Relaxed structures: I-42m Cu2ZnSiTe4(001) on F-43m AlSb(110)

3 cells of Cu2ZnSiTe4(001) on 4 of AlSb(110), with [1-10] along [1-10]; the film is strained by +3.6% and −2.3% in the plane and −0.8% along its normal. The learned potential PET-MAD placed the film on the substrate, for up to three pairs of terminations. DFT then relaxed up to 6 Å on each side of the interface, with the rest of the substrate held and the rest of the film rigid, and the same atoms of each slab alone.

The strained slab of I-42m Cu2ZnSiTe4(001) alone (24 Cu, 12 Si, 48 Te and 12 Zn atoms), relaxed in r2SCAN+rVV10:
96
Lattice="-8.7189 0 0 -4.3594 -12.3304 0 0 0 34.56" pbc="T T F"
Cu -8.681 -9.734 6.733
Cu -8.741 -1.414 6.719
Te -8.848 -12.094 6.937
Te -4.196 -11.387 6.942
Te -4.451 -7.733 6.881
Te -8.534 -7.37 6.935
Te -8.871 -3.776 6.94
Te -4.183 -3.481 6.914
Cu -5.158 -5.57 7.923
Zn -6.525 -11.74 8.397
Zn -10.878 -7.648 8.384
Si -6.47 -7.644 8.448
Zn -6.568 -3.46 8.382
Si -10.879 -11.744 8.474
Si -2.196 -3.526 8.489
Te -10.874 -9.734 10.044
Te -6.543 -9.649 10.047
Te -2.185 -5.547 10.048
Te -2.163 -1.509 10.047
Te -6.556 -1.425 10.05
Te -6.541 -5.633 10.112
Cu -8.72 -9.685 11.383
Cu -4.362 -9.69 11.381
Cu -8.721 -5.58 11.381
Cu -4.361 -5.575 11.383
Cu -8.72 -1.465 11.383
Cu -4.362 -1.47 11.381
Te -8.641 -11.744 12.867
Te -4.426 -11.742 12.874
Te -8.785 -7.631 12.874
Te -4.281 -7.634 12.867
Te -8.641 -3.524 12.867
Te -4.426 -3.521 12.874
Si -6.535 -11.743 14.344
Si -10.894 -7.633 14.344
Si -6.535 -3.523 14.344
Zn -10.89 -11.746 14.36
Zn -6.531 -7.636 14.36
Zn -2.171 -3.526 14.36
Te -6.538 -9.755 15.926
Te -10.901 -9.624 15.923
Te -2.179 -5.645 15.926
Te -6.542 -5.514 15.923
Te -6.538 -1.535 15.926
Te -2.183 -1.404 15.923
Cu -8.721 -9.69 17.258
Cu -4.361 -9.685 17.26
Cu -8.72 -5.575 17.26
Cu -4.362 -5.58 17.258
Cu -8.721 -1.47 17.258
Cu -4.361 -1.465 17.26
Te -4.281 -11.744 18.745
Te -8.641 -7.634 18.745
Te -4.281 -3.524 18.745
Te -8.785 -11.742 18.751
Te -4.426 -7.631 18.751
Te -8.785 -3.521 18.751
Si -10.894 -11.743 20.221
Zn -6.531 -11.746 20.238
Zn -10.89 -7.636 20.238
Si -6.535 -7.633 20.221
Zn -6.531 -3.526 20.238
Si -2.175 -3.523 20.221
Te -10.898 -9.755 21.803
Te -6.542 -9.624 21.801
Te -6.538 -5.645 21.803
Te -2.183 -5.514 21.801
Te -2.179 -1.535 21.803
Te -6.542 -1.404 21.801
Cu -8.72 -9.685 23.138
Cu -4.362 -9.69 23.136
Cu -8.721 -5.58 23.136
Cu -4.361 -5.575 23.138
Cu -8.72 -1.465 23.138
Cu -4.362 -1.47 23.136
Te -8.641 -11.757 24.626
Te -4.428 -11.727 24.633
Te -8.787 -7.617 24.633
Te -4.282 -7.647 24.626
Te -8.641 -3.537 24.626
Te -4.428 -3.507 24.633
Si -6.537 -11.749 26.112
Si -10.896 -7.639 26.112
Si -6.537 -3.529 26.112
Zn -10.89 -11.744 26.161
Zn -6.531 -7.633 26.161
Zn -2.171 -3.523 26.161
Te -6.765 -9.785 27.709
Te -10.66 -9.598 27.716
Te -2.406 -5.675 27.709
Te -6.3 -5.488 27.716
Te -6.765 -1.565 27.709
Te -1.941 -1.377 27.716
Cu -4.355 -9.682 27.788
Cu -8.714 -5.572 27.788
Cu -4.355 -1.462 27.788
